Relaxed structures from a DFT study of randomly placed Ti atoms on Si sites in TiSi2 (Fddd); 2.9 per 100 lattice sites, or 4% of the Si sites

They can include metastable forms, forms that only their symmetry keeps from distorting, and reference structures, such as a clean host or a free molecule. Many lattices were held, and may come from another functional. Learned potentials proposed many of the starting structures, and made any amorphous part.

A periodic cell (134 Si and 76 Ti atoms), relaxed in PBEsol with the lattice free:
210
Lattice="-4.7744 -12.2595 4.2975 4.7687 4.0842 12.8791 -11.9308 8.1704 4.2956" pbc="T T T"
Ti -3.618 -2.01 2.11
Si -1.235 -3.326 2.244
Si -1.168 -0.661 2.17
Si -3.563 0.688 2.181
Si -4.778 -10.88 4.19
Ti -4.779 -8.158 4.283
Si -2.391 -6.873 4.307
Si -4.783 -5.414 4.335
Ti -2.387 -4.173 4.339
Ti -7.155 -4.104 4.319
Si -4.751 -2.748 4.29
Si -7.171 -1.356 4.294
Ti -2.406 -1.402 4.331
Ti -4.824 -0.005 4.322
Si -7.158 1.326 4.326
Si -2.398 1.349 4.288
Si -9.547 2.741 4.315
Si -4.766 2.715 4.349
Ti -7.152 4.072 4.292
Si -9.521 5.397 4.291
Ti 0.013 -0.003 4.352
Ti -5.964 -10.215 6.378
Si -3.571 -8.914 6.429
Ti -8.356 -8.825 6.435
Si -10.718 -7.485 6.403
Ti -8.356 -6.05 6.441
Si -10.751 -4.799 6.403
Si -8.351 -3.356 6.43
Si -3.552 -3.352 6.434
Ti -5.98 -2.055 6.448
Ti -10.73 -2.036 6.408
Si -13.126 -0.708 6.429
Si -8.353 -0.697 6.436
Si -1.23 0.624 6.448
Si -10.736 0.697 6.446
Si -5.962 3.368 6.444
Si -8.33 4.795 6.443
Ti -5.964 6.119 6.397
Si -5.994 -7.498 6.483
Ti -3.589 -6.169 6.456
Si -5.952 -4.815 6.459
Si -1.189 -4.833 6.479
Ti -1.17 -2.074 6.522
Si -3.62 -0.702 6.496
Si -5.975 0.69 6.478
Ti -13.115 2.04 6.481
Ti -8.353 2.036 6.458
Ti -3.583 2.025 6.486
Ti 1.13 2.022 6.481
Si -10.724 3.339 6.485
Si -1.181 3.332 6.484
Si -3.586 4.773 6.462
Ti -10.717 6.033 6.482
Ti -14.284 -4.125 8.435
Si -9.498 -6.907 8.545
Si -11.918 -5.436 8.55
Ti -9.527 -4.121 8.547
Si -11.924 -2.782 8.52
Si -4.735 -9.575 8.558
Ti -2.374 -8.184 8.6
Si -4.765 -6.849 8.609
Si -7.134 -5.427 8.597
Si -2.392 -5.437 8.593
Ti -4.756 -4.08 8.585
Ti -0.016 -4.109 8.602
Si -7.157 -2.768 8.575
Si -2.384 -2.713 8.648
Si -14.357 -1.434 8.569
Si -9.548 -1.353 8.567
Si -0.029 -1.381 8.621
Si -4.788 -1.342 8.594
Ti -11.938 -0.026 8.581
Ti -7.171 -0.007 8.595
Ti -2.434 0.007 8.574
Si -9.545 1.333 8.598
Si -4.793 1.34 8.611
Si -11.922 2.745 8.621
Si 2.456 2.654 8.612
Si -7.16 2.752 8.602
Si -2.412 2.774 8.599
Ti 0.014 4.049 8.603
Ti -9.546 4.121 8.601
Ti -4.785 4.091 8.591
Si -7.134 5.404 8.558
Si -2.4 5.431 8.592
Si -9.515 6.926 8.589
Ti -7.119 -8.211 8.683
Si -0.068 1.273 8.683
Si -11.966 5.418 8.651
Si -13.164 -4.781 10.646
Si -10.726 -3.382 10.648
Si -3.577 -7.499 10.745
Ti -5.97 -6.15 10.736
Ti -1.19 -6.157 10.726
Si -8.351 -4.809 10.711
Si -3.573 -4.796 10.727
Ti -15.526 -3.468 10.662
Si -5.951 -3.382 10.724
Si -1.184 -3.3 10.747
Ti -13.081 -2.04 10.68
Ti -8.337 -2.048 10.703
Si -10.734 -0.728 10.718
Si -5.963 -0.696 10.735
Si -13.119 0.68 10.732
Si -8.351 0.699 10.731
Si -3.568 0.716 10.731
Ti -10.731 2.015 10.75
Ti -5.963 2.038 10.745
Si -8.357 3.346 10.741
Si -3.609 3.397 10.742
Si 1.207 3.382 10.742
Si -5.966 4.819 10.724
Si -1.202 4.833 10.733
Ti -8.367 6.023 10.719
Ti -3.612 6.156 10.724
Si -6.051 7.572 10.719
Ti -8.46 8.722 10.689
Ti -3.609 -2.04 10.768
Ti 1.242 -2.028 10.766
Ti -1.176 -0.535 10.781
Ti -1.214 2.172 10.765
Si -10.75 4.767 10.757
Si -10.749 7.43 10.838
Si 1.16 0.751 10.866
Si -0.004 -5.384 12.843
Ti -11.891 -4.096 12.755
Ti -7.164 -4.09 12.849
Si -9.534 -2.771 12.809
Si -14.339 -2.725 12.83
Si -7.24 6.953 12.843
Si -2.399 -6.857 12.858
Si -9.561 -5.418 12.861
Si -4.781 -5.433 12.853
Ti -2.389 -4.092 12.869
Si -4.774 -2.746 12.889
Si -0.035 -2.669 12.887
Si -11.972 -1.409 12.866
Si -2.37 -1.36 12.949
Si -7.15 -1.346 12.851
Ti -9.545 -0.016 12.859
Ti -4.772 0.006 12.884
Si -11.935 1.317 12.876
Si -7.161 1.341 12.875
Si -2.352 1.306 12.869
Si -9.552 2.74 12.883
Si -4.785 2.767 12.881
Si 0 2.822 12.897
Ti -7.167 4.137 12.875
Ti -2.392 4.097 12.878
Ti 2.393 4.102 12.867
Si -9.568 5.402 12.904
Si -4.785 5.434 12.877
Si 0.031 5.51 12.896
Si -2.398 6.855 12.86
Ti -4.747 8.166 12.887
Ti 0.028 0.019 13.021
Si 2.393 1.336 12.956
Ti -9.634 8.148 13.023
Ti -7.076 9.648 12.951
Ti -10.672 -2.016 14.928
Si -1.205 -7.444 15.008
Ti -3.599 -6.132 14.979
Si -5.986 -4.789 14.98
Si -1.201 -4.798 15
Si -8.362 -3.371 14.982
Si -3.575 -3.387 15.004
Si 1.187 -3.39 15.029
Ti -5.962 -2.037 15.009
Si -8.334 -0.696 14.986
Si -3.568 -0.711 15.031
Si -10.724 0.718 14.984
Si -5.959 0.722 15.012
Ti -3.588 2.042 15.011
Ti -8.338 2.057 15.007
Si -10.737 3.401 15.032
Si -5.97 3.392 15.013
Si -1.223 3.375 15.028
Si -8.352 4.813 15.035
Si -3.584 4.804 15.03
Ti -5.979 6.136 15.022
Ti -1.235 6.114 15.047
Si -3.589 7.466 15.043
Ti -1.202 -2.072 15.092
Si -13.069 -0.839 15.071
Si 1.19 -0.749 15.092
Si -1.219 0.702 15.081
Si -8.312 7.532 15.09
Si -5.97 8.849 15.125
Ti -8.387 10.23 15.164
Si -2.392 -5.442 17.091
Ti -4.819 -4.072 17.081
Si -7.169 -2.745 17.142
Si -9.539 -1.324 17.105
Ti -7.166 0.002 17.132
Ti -11.927 0.102 17.143
Si -9.532 1.343 17.119
Si -2.441 -2.807 17.22
Si -4.789 -1.322 17.152
Si -4.772 1.334 17.156
Si -7.161 2.761 17.152
Ti -9.551 4.109 17.171
Ti -4.78 4.085 17.171
Si -7.158 5.434 17.192
Si -9.536 6.858 17.237
Si -7.1 10.976 17.248
Ti -7.158 8.199 17.277
Si -10.794 -0.754 19.238
Si -8.343 0.731 19.242
Ti -10.738 2.034 19.244
Ti -8.352 -2.049 19.299

A periodic cell (134 Si and 76 Ti atoms), relaxed in PBEsol with the lattice free:
210
Lattice="-11.923 -4.0863 -0.0019 2.3831 -12.2509 8.5762 -2.385 8.1798 12.8831" pbc="T T T"
Si -10.734 -3.371 2.122
Ti -8.333 -2.034 2.124
Si -1.202 -0.704 2.137
Ti -10.726 -6.117 2.182
Si -8.357 -4.797 2.17
Si -5.975 -3.353 2.195
Si -1.186 -3.388 2.198
Ti -3.588 -2.035 2.161
Si -5.946 -0.691 2.162
Si -9.521 -2.746 4.248
Si -11.926 -1.325 4.219
Si -2.369 1.33 4.25
Ti -9.537 -8.154 4.348
Si -7.118 -6.882 4.301
Si -2.37 -6.844 4.306
Si -9.535 -5.411 4.314
Si -4.752 -5.402 4.346
Si 0.008 -5.421 4.305
Ti -11.913 -4.088 4.264
Ti -7.157 -4.088 4.324
Ti -2.371 -4.076 4.327
Si -4.758 -2.747 4.314
Si 0.002 -2.747 4.318
Si -7.148 -1.334 4.285
Si -2.379 -1.333 4.296
Ti -4.755 0.017 4.287
Ti -4.728 -8.156 4.406
Ti -10.768 -2.036 6.319
Si 1.189 -8.886 6.43
Si -1.174 -7.476 6.438
Ti -8.343 -6.123 6.447
Si -10.74 -4.796 6.416
Si -1.191 -4.794 6.45
Ti -5.96 -2.047 6.442
Ti -1.201 -2.045 6.438
Si -8.344 -0.682 6.354
Si -3.581 -0.735 6.437
Si -10.702 0.648 6.424
Si -5.978 0.711 6.39
Si -1.186 0.716 6.403
Ti -3.586 1.947 6.407
Si -1.21 3.376 6.35
Si -8.339 -11.561 6.457
Ti -10.728 -10.207 6.455
Ti -5.994 -10.207 6.477
Si -8.339 -8.884 6.473
Si -3.543 -8.889 6.492
Si -10.737 -7.454 6.459
Si -5.97 -7.468 6.489
Ti -3.57 -6.158 6.456
Si -5.96 -4.8 6.456
Si -3.577 -3.388 6.452
Si -8.384 -3.324 6.467
Si -9.537 -15.001 8.546
Si -11.882 -2.714 8.509
Ti -9.541 -1.343 8.547
Ti -7.115 -0.006 8.534
Si -7.159 2.724 8.525
Si -2.45 2.823 8.5
Si -7.157 -13.592 8.568
Si -2.412 -13.537 8.57
Ti -9.543 -12.26 8.564
Ti -4.792 -12.265 8.646
Ti 0.002 -12.256 8.573
Si -7.165 -10.932 8.606
Si -2.403 -10.892 8.6
Si -4.733 -9.555 8.588
Si -9.547 -9.509 8.594
Si -0.007 -9.504 8.58
Ti -7.153 -8.175 8.61
Ti -2.377 -8.14 8.595
Si -9.538 -6.841 8.591
Si -4.767 -6.821 8.602
Si 0.002 -6.828 8.572
Si -11.935 -5.393 8.573
Si -7.15 -5.407 8.594
Si -2.384 -5.405 8.575
Ti -9.548 -4.136 8.587
Ti -4.778 -4.07 8.585
Ti -0.003 -4.077 8.584
Si -7.188 -2.73 8.603
Si -2.387 -2.739 8.582
Si -4.774 -1.342 8.586
Ti -11.982 0.046 8.551
Ti -2.378 0.043 8.563
Si -4.806 1.315 8.557
Si -9.527 1.397 8.568
Ti -4.824 4.084 8.688
Si -8.369 0.629 10.637
Ti -1.249 2.048 10.606
Si -8.338 -12.947 10.687
Si -5.955 -11.519 10.732
Si -1.201 -11.527 10.706
Ti -8.343 -10.197 10.721
Ti 1.189 -10.205 10.689
Si -10.731 -8.856 10.722
Si -5.95 -8.86 10.733
Si -1.196 -8.86 10.701
Si -8.346 -7.451 10.736
Si -3.567 -7.441 10.738
Si 1.207 -7.44 10.682
Ti -10.731 -6.082 10.725
Ti -5.959 -6.124 10.728
Ti -1.184 -6.104 10.697
Si -8.338 -4.799 10.735
Si -3.571 -4.775 10.71
Si -5.958 -3.381 10.717
Si -1.184 -3.353 10.722
Si -10.746 -3.261 10.712
Ti -3.573 -2.036 10.716
Si -10.775 -0.691 10.704
Si -5.96 -0.712 10.741
Si -1.211 -0.71 10.706
Si -3.591 0.726 10.71
Ti -5.938 2.016 10.735
Ti -3.565 -10.177 10.758
Ti -8.324 -2.049 10.777
Si -13.103 0.657 10.783
Ti -10.781 2.023 10.753
Ti -8.348 3.358 10.751
Si -3.586 3.392 10.766
Si -6.022 4.806 10.817
Ti -3.623 6.143 10.786
Ti -7.158 -12.234 12.816
Si -9.535 -10.916 12.841
Si -4.767 -10.91 12.848
Ti 0.029 -8.162 12.768
Si -2.365 -6.801 12.841
Si -4.755 -5.416 12.841
Ti -2.373 -4.064 12.849
Si -4.767 -2.724 12.833
Ti -9.538 0.074 12.798
Si -2.359 1.363 12.833
Si -7.158 -9.482 12.852
Si -2.34 -9.444 12.893
Ti -9.547 -8.17 12.862
Ti -4.768 -8.162 12.867
Si -7.16 -6.811 12.872
Si -0.021 -5.475 12.887
Si -9.533 -5.388 12.874
Ti -11.911 -4.133 12.855
Ti -7.171 -4.059 12.857
Si 0.012 -2.754 12.861
Si -9.566 -2.641 12.938
Ti -11.965 -1.389 12.887
Si -7.151 -1.309 12.851
Si -2.391 -1.305 12.868
Ti -4.754 0.04 12.883
Si -11.933 1.331 12.932
Si -7.217 1.368 12.899
Si -4.765 2.765 12.91
Ti -11.936 4.077 12.886
Ti -2.421 4.108 12.93
Si -9.52 5.36 12.87
Si -4.772 5.405 12.93
Si -2.384 6.837 12.9
Si -9.58 2.765 12.957
Ti -7.137 4.089 13.003
Ti -10.692 -10.213 15.022
Ti -5.957 -10.194 14.961
Si -8.36 -8.89 14.984
Si -3.546 -8.844 15.042
Ti -1.154 -7.568 15.048
Si -10.729 -7.468 15.008
Si -5.956 -7.457 15.001
Ti -8.336 -6.088 15.027
Ti -3.612 -6.108 15.009
Si -10.724 -4.792 15.036
Si -5.962 -4.78 14.974
Si -1.189 -4.831 15.006
Si -8.355 -3.361 15.014
Si -3.562 -3.351 14.97
Ti -5.91 -2.028 14.969
Ti -1.182 -2.041 15.003
Si -3.57 -0.699 15.026
Si -10.727 0.643 15.016
Si -1.141 0.772 14.998
Ti -3.577 2.028 15.041
Si -13.104 -0.67 15.103
Ti -8.33 -0.647 15.061
Si -5.99 0.707 15.07
Ti -8.344 2.115 15.087
Si -5.937 3.359 15.09
Ti -10.738 -2.054 15.15
Ti -7.188 -8.168 17.08
Si -2.358 -5.474 17.146
Ti -4.727 -4.101 17.065
Si -2.375 -2.756 17.141
Si -7.218 -2.639 17.069
Si -9.556 -9.482 17.173
Si -4.811 -6.899 17.196
Si -9.537 -6.83 17.15
Si -11.929 -5.414 17.163
Si -7.116 -5.347 17.174
Ti -9.545 -4.078 17.184
Ti 0.002 -4.073 17.165
Si -11.93 -2.736 17.232
Si -4.782 -1.395 17.2
Ti -2.376 0.012 17.16
Si -0.017 -6.8 17.254
Si -9.545 -1.339 17.255
Si -10.737 -8.857 19.316
Si -8.315 -7.475 19.286
Ti -10.703 -6.115 19.299
Ti -5.976 -6.121 19.317
Si -8.32 -4.787 19.341
Si -3.627 -4.77 19.289
Ti -6.002 -3.39 19.258
Si -1.199 -3.378 19.298
Ti -3.532 -2.034 19.323

A periodic cell (134 Si and 76 Ti atoms), relaxed in PBEsol with the lattice free:
210
Lattice="-11.9193 -0.0024 -4.2754 -2.3909 -12.2543 8.5641 -2.3993 8.1906 12.8742" pbc="T T T"
Ti -10.726 -2.087 -2.134
Si -8.363 -0.751 -2.14
Si -10.714 0.631 -2.058
Ti -9.566 -4.089 -0.095
Si -11.928 -5.42 -0.039
Si -11.923 -2.752 0.015
Si -7.2 -2.824 0.049
Si -9.555 -1.311 0.006
Si -4.758 -1.294 -0.007
Ti -7.153 -0.103 0.006
Ti -2.407 -0.05 -0.029
Si -9.542 1.346 -0.034
Ti -11.915 0.009 0.06
Si -13.071 -7.477 2.071
Ti -10.699 -6.114 2.073
Ti -8.263 -4.635 2.13
Si -10.66 -3.373 2.108
Ti -3.568 -2.025 2.144
Si -5.928 -0.724 2.144
Si -1.148 -0.658 2.137
Si -8.284 0.799 2.127
Si -3.537 0.778 2.084
Si -13.044 -4.828 2.181
Si -5.948 -3.358 2.209
Ti -13.104 -2.056 2.171
Ti -8.316 -1.901 2.175
Si -10.73 -0.719 2.174
Si -13.117 0.704 2.183
Ti -10.721 2.046 2.171
Ti -5.925 2.067 2.208
Si -13.123 3.376 2.212
Si -11.963 -9.395 4.15
Ti -9.534 -8.161 4.239
Si -7.184 -6.75 4.246
Ti -4.703 0.034 4.204
Ti -14.188 -10.836 4.345
Ti -11.921 -6.692 4.309
Si -9.541 -5.439 4.281
Si -4.746 -5.416 4.316
Ti -2.361 -4.098 4.306
Ti -11.914 -3.966 4.3
Si -9.472 -2.803 4.264
Si -4.718 -2.761 4.301
Si -11.924 -1.288 4.302
Si -2.371 -1.332 4.293
Ti -9.52 0.004 4.285
Si -2.378 1.338 4.334
Si -11.921 1.366 4.309
Si -7.152 1.394 4.279
Si -9.529 2.762 4.291
Ti -11.933 4.108 4.336
Ti -7.101 -4.059 4.407
Si -7.07 -1.244 4.354
Si -4.79 2.719 4.371
Ti -7.156 4.124 4.356
Ti -10.811 -10.232 6.29
Ti -6.01 -10.242 6.317
Si -8.423 -11.511 6.426
Si -13.146 -8.868 6.357
Si -8.386 -8.877 6.384
Si -3.536 -8.897 6.382
Si -5.946 -7.566 6.438
Ti -3.561 -6.15 6.436
Si -10.782 -4.866 6.406
Ti -10.718 -2.068 6.414
Si -13.125 -0.702 6.431
Si -3.601 -0.707 6.405
Ti -5.969 0.575 6.441
Si -10.728 0.699 6.431
Ti -13.123 2.051 6.446
Ti -8.386 2.056 6.442
Si -10.734 3.393 6.449
Si -10.715 -7.552 6.511
Ti -13.173 -6.158 6.542
Ti -8.342 -6.156 6.468
Si -5.947 -4.869 6.484
Si -13.144 -3.367 6.456
Si -8.369 -3.394 6.481
Si -3.553 -3.381 6.45
Ti -5.961 -2.162 6.453
Si -8.331 -0.714 6.477
Ti -3.554 2.046 6.491
Si -5.972 3.325 6.487
Si -13.127 4.812 6.455
Si -8.354 4.804 6.475
Si -7.198 -10.867 8.532
Ti -2.398 -8.086 8.514
Ti -9.63 -9.628 8.567
Si -14.321 -9.498 8.628
Ti -4.848 -9.533 8.605
Ti -12 -8.178 8.624
Ti -7.193 -8.159 8.591
Si -9.571 -6.894 8.619
Si -4.809 -6.83 8.59
Si -11.94 -5.444 8.622
Si -7.182 -5.436 8.606
Si -2.362 -5.397 8.623
Ti -14.322 -4.089 8.59
Ti -9.574 -4.141 8.58
Ti -4.761 -4.102 8.593
Si -11.929 -2.755 8.563
Si -7.184 -2.774 8.606
Si -2.398 -2.752 8.583
Si -9.559 -1.356 8.578
Si -14.322 -1.33 8.562
Si -4.827 -1.289 8.552
Ti -11.939 0.004 8.561
Ti -2.397 0.006 8.588
Si -9.557 1.32 8.58
Si -14.317 1.355 8.577
Si -4.802 1.364 8.636
Si -7.144 2.69 8.579
Si -11.938 2.758 8.561
Si -2.408 2.762 8.625
Ti -14.325 4.141 8.591
Ti -9.543 4.088 8.586
Ti -4.789 4.108 8.621
Si -11.934 5.446 8.584
Si -7.176 5.439 8.616
Si -2.405 5.446 8.603
Si -14.297 6.888 8.596
Si -9.542 6.858 8.594
Si -14.332 -6.852 8.652
Ti -7.201 -0.012 8.667
Si -3.644 -7.501 10.729
Si -13.139 -4.778 10.735
Si -8.368 -4.783 10.74
Si -3.603 -4.795 10.745
Si -10.744 -3.366 10.711
Si -5.979 -3.371 10.72
Ti -13.125 -2.033 10.689
Ti -8.362 -2.028 10.725
Ti -3.603 -2.019 10.703
Si -10.747 -0.696 10.705
Si -5.966 -0.692 10.746
Si -13.122 0.719 10.691
Si -8.369 0.726 10.741
Si -3.597 0.728 10.719
Ti -10.751 2.044 10.68
Si -13.136 3.37 10.683
Si -8.365 3.384 10.74
Si -10.731 4.79 10.703
Ti -3.598 6.157 10.734
Si -5.988 7.461 10.698
Ti -3.575 -10.207 10.8
Si -10.725 -8.811 10.778
Si -5.992 -8.828 10.815
Si -13.122 -7.458 10.782
Si -8.379 -7.5 10.758
Ti -10.748 -6.101 10.765
Ti -5.993 -6.117 10.754
Ti -5.979 2.068 10.76
Si -3.593 3.406 10.752
Si -5.989 4.81 10.753
Ti -8.382 6.134 10.755
Si -14.303 -2.742 12.812
Si -4.781 -2.739 12.847
Si -11.936 -1.328 12.822
Ti -14.316 0.009 12.804
Ti -9.552 -0.009 12.845
Si -11.905 1.388 12.837
Si -9.568 2.716 12.816
Ti -4.788 -8.152 12.932
Si -11.939 -6.805 12.902
Si -7.174 -6.82 12.899
Si -14.326 -5.4 12.882
Si -9.549 -5.402 12.891
Si -4.799 -5.416 12.892
Ti -11.928 -4.072 12.857
Ti -7.171 -4.068 12.865
Si -9.553 -2.742 12.851
Si -7.173 -1.325 12.86
Ti -4.782 0.019 12.856
Si -7.177 1.349 12.859
Si -4.785 2.763 12.879
Ti -7.175 4.106 12.891
Si -4.784 5.438 12.88
Ti -15.485 -2.018 14.886
Si -5.996 -7.464 15.047
Ti -13.14 -6.099 15.02
Ti -8.372 -6.136 15.034
Ti -3.606 -6.117 15.035
Si -10.75 -4.758 15.013
Si -5.998 -4.773 15.01
Si -15.55 -4.702 15.033
Si -8.377 -3.362 14.995
Si -3.605 -3.368 14.988
Si -13.124 -3.345 14.964
Ti -10.74 -1.986 14.966
Ti -5.979 -2.033 14.977
Si -8.358 -0.677 14.987
Si -3.585 -0.697 14.962
Si -13.122 -0.621 14.956
Si -5.978 0.727 14.987
Si -10.718 0.808 14.969
Ti -3.592 2.046 14.994
Ti -8.309 2.069 15.002
Si -5.959 3.408 15.032
Si -3.597 4.811 15.022
Ti -14.274 -4.052 17.146
Ti -4.795 -4.056 17.133
Si -11.942 -2.695 17.083
Si -7.159 -2.725 17.117
Si -9.583 -1.275 17.116
Si -4.802 -1.311 17.087
Ti -7.175 0.027 17.122
Si -4.776 1.35 17.141
Si -7.177 -5.398 17.15
Ti -9.565 -4.039 17.155
Si -6.017 -3.323 19.3
